Relaxed structures from a DFT study of interstitial N at the perfect 60° dislocation in Si (Fd-3m)

They can include metastable forms and reference structures, such as a clean host or a free molecule. Learned potentials proposed many of the starting structures, and made any amorphous part.

The defect in the dipole's cell (NSi576, charge -1), relaxed in r2SCAN:
577
Lattice="18.2425 -18.9558 -1.0481 21.6862 18.9558 0.6063 0 0 15.3992" pbc="T T T"
Si 23.916 -0.392 -0.22
Si 26.083 0.455 -0.22
Si 17.625 -2.754 -0.062
Si 19.85 -16.199 0.043
Si 22.127 -15.402 0.044
Si 22.258 -5.92 0.048
Si 15.475 -3.587 0.013
Si 22.104 -3.553 -0.041
Si 24.313 -2.74 -0.028
Si 15.495 -15.409 0.1
Si 22.286 -13.033 0.088
Si 24.556 -12.271 0.119
Si 17.856 -12.238 0.112
Si 17.897 -9.88 0.125
Si 24.596 -9.877 0.111
Si 20.106 -9.079 0.093
Si 20.049 -6.715 0.056
Si 26.836 -6.649 0.111
Si 15.64 -5.939 0.099
Si 29.072 -3.281 0.113
Si 15.651 -13.061 0.166
Si 13.542 -9.133 0.202
Si 26.849 -9.074 0.161
Si 13.497 -6.817 0.164
Si 29.081 -5.741 0.168
Si 11.289 -3.171 0.157
Si 31.484 -2.547 0.309
Si 10.884 -0.922 0.341
Si 11.344 -9.864 0.377
Si 9.119 -6.136 0.506
Si 38.815 -0.417 0.544
Si 32.173 -0.225 0.508
Si 34.484 0.451 0.549
Si 6.903 -6.775 0.634
Si 9.135 -3.852 0.604
Si 4.979 -2.76 0.775
Si 34.958 2.772 0.769
Si 33.032 6.789 0.93
Si 5.419 -0.42 0.989
Si 1.158 0.415 0.998
Si 7.696 0.308 1.053
Si 29.252 0.682 1.147
Si 8.401 2.615 1.143
Si 30.787 3.908 1.07
Si 30.809 6.181 1.095
Si 28.593 9.879 1.186
Si 28.723 2.935 1.253
Si 10.846 3.29 1.343
Si 10.846 5.743 1.294
Si 26.484 6.742 1.282
Si 13.085 9.067 1.299
Si 26.418 9.077 1.287
Si 15.329 9.906 1.339
Si 15.354 12.322 1.313
Si 24.492 3.567 1.45
Si 17.687 5.918 1.419
Si 24.319 5.919 1.381
Si 13.099 6.639 1.35
Si 19.9 6.715 1.42
Si 19.838 9.081 1.393
Si 22.054 9.875 1.373
Si 22.088 12.238 1.397
Si 17.638 13.057 1.392
Si 24.301 13.052 1.356
Si 17.78 15.432 1.431
Si 24.443 15.409 1.431
Si 15.634 2.73 1.487
Si 22.335 2.743 1.513
Si 17.844 3.552 1.501
Si 20.088 16.203 1.471
Si 13.975 -0.453 1.675
Si 20.558 -0.409 1.698
Si 16.116 0.392 1.655
Si 22.744 0.399 1.684
Si 27.265 -0.277 1.762
Si 18.753 -3.562 1.879
Si 25.538 -3.505 1.927
Si 14.371 -2.802 1.932
Si 20.936 -2.758 1.859
Si 16.527 -16.229 2
Si 18.765 -15.398 1.97
Si 18.937 -13.037 2.024
Si 21.174 -12.238 2.011
Si 21.221 -9.871 2.016
Si 23.457 -9.082 2.025
Si 16.737 -6.736 2.023
Si 23.415 -6.704 1.983
Si 18.92 -5.922 1.972
Si 25.646 -5.888 2.013
Si 27.765 -2.609 1.982
Si 14.589 -12.246 2.1
Si 14.617 -9.911 2.12
Si 27.975 -9.922 2.103
Si 16.8 -9.088 2.054
Si 30.22 -6.613 2.111
Si 12.429 -6.18 2.142
Si 12.357 -3.898 2.06
Si 32.503 -5.853 2.209
Si 32.616 -3.462 2.22
Si 10.234 -9.156 2.339
Si 34.964 -2.735 2.339
Si 10.225 -6.857 2.39
Si 31.206 0.712 2.437
Si 35.493 -0.408 2.458
Si 37.763 0.39 2.475
Si 5.861 -5.976 2.587
Si 8.113 -2.95 2.563
Si 5.928 -3.647 2.672
Si 33.978 3.636 2.724
Si 10.84 -0.891 2.786
Si 34.073 5.962 2.82
Si 2.17 -0.4 2.933
Si 31.787 2.942 2.885
Si 8.56 -0.67 2.971
Si 4.465 0.402 2.961
Si 4.96 2.738 3.017
Si 7.305 3.462 3.072
Si 7.426 5.853 3.1
Si 29.714 6.845 3.054
Si 29.693 9.142 3.087
Si 27.682 3.647 3.244
Si 27.57 5.984 3.207
Si 9.714 6.598 3.196
Si 11.962 9.908 3.206
Si 25.331 9.889 3.216
Si 12.156 2.627 3.32
Si 14.293 5.881 3.293
Si 21.025 5.916 3.349
Si 16.524 6.709 3.322
Si 23.215 6.717 3.309
Si 16.475 9.096 3.276
Si 23.145 9.072 3.291
Si 18.715 9.881 3.311
Si 25.346 12.226 3.261
Si 18.749 12.256 3.322
Si 20.998 13.038 3.33
Si 19.012 2.753 3.446
Si 25.574 2.777 3.4
Si 14.404 3.498 3.374
Si 21.201 3.556 3.426
Si 21.157 15.402 3.394
Si 23.41 16.218 3.381
Si 12.69 0.309 3.504
Si 17.23 -0.417 3.618
Si 19.397 0.404 3.599
Si 26.06 0.455 3.634
Si 23.901 -0.403 3.653
Si 22.098 -3.559 3.805
Si 17.63 -2.762 3.792
Si 24.309 -2.749 3.815
Si 19.815 -16.2 3.889
Si 15.483 -15.427 3.94
Si 22.102 -15.4 3.89
Si 22.275 -13.033 3.933
Si 20.1 -9.086 3.939
Si 20.044 -6.721 3.9
Si 22.254 -5.926 3.893
Si 15.484 -3.596 3.857
Si 29.067 -3.321 3.949
Si 11.212 -2.992 3.87
Si 15.64 -13.072 4.003
Si 24.548 -12.271 3.964
Si 17.848 -12.249 3.958
Si 17.89 -9.889 3.971
Si 24.592 -9.879 3.957
Si 26.847 -9.081 4.009
Si 26.833 -6.657 3.957
Si 15.637 -5.95 3.952
Si 29.084 -5.768 4.012
Si 13.545 -9.174 4.078
Si 13.509 -6.864 4.067
Si 11.34 -9.898 4.228
Si 31.503 -2.657 4.157
Si 9.129 -6.095 4.341
Si 32.154 -0.349 4.261
Si 9.127 -3.796 4.426
Si 38.74 -0.414 4.421
Si 34.442 0.409 4.385
Si 6.922 -6.779 4.484
Si 4.999 -2.75 4.637
Si 34.946 2.74 4.605
Si 33.024 6.75 4.779
Si 5.531 -0.427 4.875
Si 1.093 0.417 4.853
Si 30.828 3.775 4.884
Si 30.817 6.073 4.928
Si 7.875 0.288 4.988
Si 8.44 2.622 5.002
Si 28.613 9.861 5.047
Si 10.854 5.745 5.146
Si 26.464 6.801 5.117
Si 13.089 9.06 5.148
Si 26.41 9.122 5.128
Si 28.713 2.968 5.236
Si 10.864 3.296 5.2
Si 24.316 5.931 5.236
Si 13.104 6.636 5.2
Si 19.832 9.083 5.238
Si 15.343 9.866 5.201
Si 22.049 9.877 5.22
Si 22.084 12.239 5.246
Si 15.381 12.257 5.188
Si 24.301 13.049 5.206
Si 15.62 2.729 5.331
Si 17.835 3.549 5.345
Si 24.48 3.579 5.319
Si 17.678 5.92 5.264
Si 19.894 6.715 5.266
Si 17.648 13.038 5.261
Si 17.802 15.411 5.319
Si 24.455 15.407 5.286
Si 20.087 16.196 5.337
Si 22.324 2.752 5.369
Si 13.845 -0.498 5.496
Si 20.54 -0.412 5.544
Si 16.013 0.381 5.487
Si 22.702 0.403 5.523
Si 27.2 -0.358 5.608
Si 18.751 -3.57 5.73
Si 20.93 -2.76 5.706
Si 18.745 -15.405 5.826
Si 23.404 -6.715 5.83
Si 18.923 -5.929 5.821
Si 12.285 -3.732 5.822
Si 25.517 -3.525 5.771
Si 14.373 -2.807 5.768
Si 27.761 -2.669 5.822
Si 16.496 -16.228 5.863
Si 18.928 -13.043 5.875
Si 21.167 -12.245 5.862
Si 21.215 -9.877 5.864
Si 16.799 -9.093 5.903
Si 23.451 -9.093 5.873
Si 16.741 -6.739 5.872
Si 25.636 -5.906 5.86
Si 14.598 -12.274 5.953
Si 14.628 -9.947 5.978
Si 27.972 -9.928 5.952
Si 30.217 -6.634 5.962
Si 12.381 -6.058 5.955
Si 32.508 -5.902 6.062
Si 32.626 -3.526 6.073
Si 10.24 -9.141 6.173
Si 10.215 -6.838 6.226
Si 34.944 -2.741 6.207
Si 31.349 0.618 6.2
Si 29.059 0.848 6.243
Si 5.873 -5.957 6.426
Si 8.176 -2.949 6.433
Si 35.338 -0.386 6.385
Si 37.674 0.396 6.364
Si 5.971 -3.628 6.527
Si 34.008 3.615 6.575
Si 2.162 -0.403 6.744
Si 31.838 2.869 6.736
Si 34.079 5.944 6.668
Si 4.432 0.413 6.76
Si 4.956 2.742 6.849
Si 8.764 -0.726 6.928
Si 7.303 3.474 6.907
Si 7.422 5.859 6.942
Si 29.763 6.761 6.921
Si 29.725 9.085 6.938
Si 9.711 6.597 7.042
Si 27.648 3.831 7.106
Si 14.29 5.87 7.147
Si 27.538 6.12 7.057
Si 16.479 9.074 7.141
Si 23.141 9.081 7.14
Si 11.96 9.893 7.055
Si 25.328 9.901 7.072
Si 25.355 12.239 7.113
Si 12.159 2.594 7.179
Si 25.6 2.782 7.246
Si 14.402 3.485 7.229
Si 21.019 5.92 7.198
Si 16.524 6.693 7.181
Si 23.208 6.727 7.159
Si 18.716 9.868 7.168
Si 18.754 12.239 7.184
Si 20.998 13.029 7.184
Si 21.157 15.391 7.249
Si 23.403 16.213 7.225
Si 19 2.756 7.294
Si 21.187 3.559 7.276
Si 17.213 -0.415 7.439
Si 12.754 0.28 7.427
Si 19.385 0.405 7.437
Si 23.811 -0.407 7.485
Si 25.956 0.423 7.457
Si 22.086 -3.564 7.65
Si 17.62 -2.757 7.636
Si 19.834 -16.204 7.728
Si 22.116 -15.407 7.735
Si 22.248 -5.931 7.741
Si 15.471 -3.593 7.711
Si 24.289 -2.749 7.656
Si 15.462 -15.43 7.813
Si 22.278 -13.039 7.782
Si 24.549 -12.281 7.815
Si 17.845 -12.249 7.809
Si 17.89 -9.887 7.821
Si 24.587 -9.889 7.807
Si 20.099 -9.087 7.788
Si 20.04 -6.723 7.751
Si 26.819 -6.677 7.806
Si 15.635 -5.945 7.796
Si 29.048 -3.366 7.799
Si 15.638 -13.073 7.867
Si 13.537 -9.149 7.896
Si 26.84 -9.096 7.858
Si 13.493 -6.83 7.86
Si 29.066 -5.801 7.86
Si 11.292 -3.172 7.854
Si 31.475 -2.739 7.969
Si 10.89 -0.923 8.038
Si 11.334 -9.885 8.065
Si 9.123 -6.135 8.199
Si 31.867 -0.409 8.196
Si 38.796 -0.418 8.236
Si 6.91 -6.782 8.317
Si 9.137 -3.851 8.299
Si 34.245 0.438 8.359
Si 4.978 -2.752 8.471
Si 34.909 2.757 8.506
Si 33.032 6.762 8.617
Si 5.427 -0.416 8.682
Si 7.703 0.307 8.748
Si 1.147 0.409 8.689
Si 29.073 0.751 8.66
Si 8.403 2.614 8.839
Si 30.936 3.595 8.825
Si 30.873 5.946 8.806
Si 28.601 9.868 8.858
Si 28.724 3.022 8.989
Si 10.846 3.285 9.04
Si 10.845 5.736 8.992
Si 13.099 6.628 9.049
Si 26.445 6.825 8.998
Si 13.085 9.05 9
Si 26.399 9.137 8.993
Si 17.683 5.921 9.122
Si 24.308 5.929 9.082
Si 19.896 6.714 9.121
Si 19.835 9.079 9.094
Si 15.34 9.858 9.061
Si 22.05 9.876 9.074
Si 22.087 12.237 9.098
Si 15.376 12.251 9.057
Si 17.646 13.033 9.115
Si 24.299 13.051 9.056
Si 24.446 15.406 9.129
Si 15.63 2.73 9.188
Si 22.317 2.752 9.215
Si 17.839 3.554 9.202
Si 24.473 3.573 9.154
Si 17.79 15.408 9.181
Si 20.091 16.195 9.19
N 30.568 0.056 9.321
Si 13.976 -0.452 9.377
Si 20.529 -0.407 9.405
Si 27.179 -0.34 9.395
Si 16.116 0.393 9.36
Si 22.701 0.407 9.397
Si 18.754 -3.556 9.577
Si 25.497 -3.527 9.609
Si 14.373 -2.801 9.632
Si 20.936 -2.753 9.557
Si 16.538 -16.222 9.7
Si 18.772 -15.397 9.662
Si 18.939 -13.034 9.721
Si 21.174 -12.241 9.708
Si 21.216 -9.874 9.713
Si 23.45 -9.093 9.722
Si 16.745 -6.719 9.721
Si 23.399 -6.715 9.677
Si 18.927 -5.913 9.67
Si 25.627 -5.911 9.704
Si 27.726 -2.671 9.652
Si 14.634 -12.196 9.804
Si 14.638 -9.873 9.82
Si 27.966 -9.939 9.803
Si 16.818 -9.065 9.752
Si 30.201 -6.649 9.816
Si 12.432 -6.18 9.838
Si 12.36 -3.898 9.758
Si 12.431 -12.894 9.92
Si 32.491 -5.891 9.925
Si 32.557 -3.506 9.937
Si 10.241 -9.154 10.028
Si 10.227 -6.855 10.083
Si 34.921 -2.729 10.063
Si 35.468 -0.393 10.152
Si 37.757 0.394 10.162
Si 5.861 -5.97 10.268
Si 8.116 -2.951 10.26
Si 5.93 -3.642 10.363
Si 10.841 -0.892 10.483
Si 34.079 3.764 10.464
Si 2.185 -0.404 10.615
Si 8.562 -0.67 10.67
Si 4.473 0.399 10.652
Si 4.957 2.736 10.709
Si 29.741 6.822 10.693
Si 29.706 9.126 10.744
Si 31.965 2.974 10.845
Si 7.303 3.457 10.768
Si 7.42 5.846 10.797
Si 27.655 3.752 10.913
Si 27.562 6.064 10.887
Si 9.71 6.586 10.894
Si 11.955 9.883 10.905
Si 25.323 9.909 10.933
Si 30.741 -0.331 11.044
Si 12.155 2.626 11.021
Si 14.291 5.879 10.998
Si 16.525 6.7 11.037
Si 23.208 6.722 11.01
Si 16.478 9.082 11.002
Si 23.143 9.076 10.992
Si 18.718 9.869 11.021
Si 18.759 12.24 11.036
Si 25.345 12.24 10.968
Si 21.004 13.032 11.035
Si 19.006 2.755 11.148
Si 25.586 2.784 11.083
Si 14.403 3.497 11.078
Si 21.192 3.559 11.13
Si 21.02 5.918 11.052
Si 21.171 15.394 11.099
Si 23.421 16.213 11.082
Si 12.689 0.308 11.205
Si 17.23 -0.413 11.327
Si 23.907 -0.392 11.332
Si 19.396 0.408 11.314
Si 26.073 0.459 11.32
Si 22.103 -3.55 11.504
Si 17.637 -2.756 11.495
Si 24.313 -2.74 11.516
Si 19.827 -16.2 11.581
Si 22.107 -15.404 11.586
Si 22.271 -13.04 11.632
Si 20.119 -9.064 11.64
Si 20.054 -6.704 11.601
Si 22.263 -5.916 11.593
Si 15.49 -3.586 11.558
Si 28.932 -3.462 11.628
Si 11.213 -2.993 11.568
Si 15.612 -15.321 11.66
Si 15.696 -12.991 11.713
Si 24.54 -12.285 11.664
Si 17.893 -12.203 11.662
Si 17.913 -9.853 11.673
Si 24.574 -9.9 11.657
Si 26.822 -9.117 11.708
Si 26.783 -6.712 11.654
Si 15.646 -5.937 11.653
Si 29.01 -5.857 11.707
Si 31.198 -2.632 11.684
Si 13.56 -9.148 11.78
Si 13.517 -6.844 11.768
Si 11.353 -9.854 11.932
Si 9.132 -6.096 12.037
Si 32.4 0.919 11.975
Si 9.129 -3.797 12.125
Si 38.786 -0.42 12.082
Si 34.677 0.636 12.091
Si 6.92 -6.768 12.159
Si 5.006 -2.754 12.336
Si 35.111 2.919 12.334
Si 1.122 0.417 12.53
Si 33.042 6.805 12.487
Si 5.531 -0.429 12.573
Si 30.833 3.974 12.609
Si 30.808 6.233 12.64
Si 7.875 0.287 12.688
Si 8.437 2.621 12.702
Si 28.79 2.956 12.743
Si 28.609 9.877 12.703
Si 29.337 0.66 12.767
Si 10.851 5.745 12.848
Si 26.469 6.801 12.828
Si 26.414 9.123 12.834
Si 10.862 3.296 12.901
Si 24.32 5.929 12.928
Si 13.101 6.637 12.904
Si 13.085 9.062 12.856
Si 19.837 9.077 12.946
Si 15.335 9.879 12.918
Si 22.053 9.874 12.925
Si 22.092 12.236 12.95
Si 15.367 12.279 12.912
Si 24.306 13.052 12.916
Si 15.62 2.73 13.035
Si 24.481 3.575 13.005
Si 17.681 5.915 12.974
Si 19.896 6.71 12.973
Si 17.644 13.039 12.959
Si 17.797 15.411 13.011
Si 24.463 15.409 12.992
Si 20.09 16.195 13.029
Si 22.328 2.751 13.063
Si 17.836 3.546 13.053
Si 13.844 -0.496 13.2
Si 20.572 -0.406 13.249
Si 16.012 0.382 13.193
Si 22.745 0.408 13.232
Si 27.286 -0.309 13.284
Si 18.762 -3.561 13.433
Si 20.944 -2.755 13.411
Si 18.79 -15.394 13.532
Si 23.408 -6.706 13.535
Si 18.932 -5.919 13.524
Si 12.286 -3.725 13.524
Si 25.522 -3.513 13.482
Si 14.375 -2.803 13.47
Si 27.756 -2.645 13.527
Si 16.56 -16.212 13.567
Si 18.947 -13.03 13.579
Si 21.182 -12.237 13.566
Si 21.222 -9.868 13.568
Si 16.811 -9.077 13.607
Si 23.457 -9.086 13.577
Si 16.749 -6.725 13.575
Si 25.639 -5.898 13.564
Si 14.61 -12.245 13.66
Si 14.637 -9.923 13.683
Si 27.971 -9.92 13.655
Si 30.201 -6.605 13.663
Si 12.383 -6.049 13.658
Si 32.463 -5.754 13.725
Si 32.514 -3.298 13.699
Si 10.238 -9.128 13.882
Si 10.216 -6.828 13.931
Si 34.923 -2.674 13.852
Si 35.504 -0.358 14.013
Si 37.785 0.405 14.027
Si 5.879 -5.967 14.124
Si 8.176 -2.952 14.134
Si 31.273 0.888 14.081
Si 5.973 -3.635 14.227
Si 33.997 3.665 14.283
Si 2.161 -0.399 14.442
Si 34.086 5.986 14.379
Si 4.433 0.41 14.461
Si 31.76 3.11 14.514
Si 8.758 -0.727 14.631
Si 4.956 2.741 14.552
Si 7.303 3.475 14.609
Si 7.422 5.861 14.644
Si 29.711 6.89 14.597
Si 29.692 9.181 14.627
Si 27.704 3.689 14.718
Si 27.571 6.015 14.716
Si 9.712 6.603 14.745
Si 14.289 5.872 14.85
Si 16.477 9.08 14.844
Si 23.15 9.076 14.841
Si 11.959 9.913 14.759
Si 25.34 9.888 14.783
Si 25.362 12.23 14.82
Si 12.157 2.596 14.881
Si 25.607 2.78 14.924
Si 14.4 3.487 14.931
Si 21.028 5.916 14.9
Si 16.522 6.697 14.884
Si 23.218 6.72 14.858
Si 18.716 9.87 14.867
Si 18.755 12.241 14.879
Si 21 13.03 14.881
Si 21.162 15.392 14.941
Si 23.406 16.218 14.924
Si 19.01 2.752 14.995
Si 21.198 3.554 14.978
Si 17.225 -0.413 15.138
Si 12.749 0.281 15.128
Si 19.402 0.403 15.137
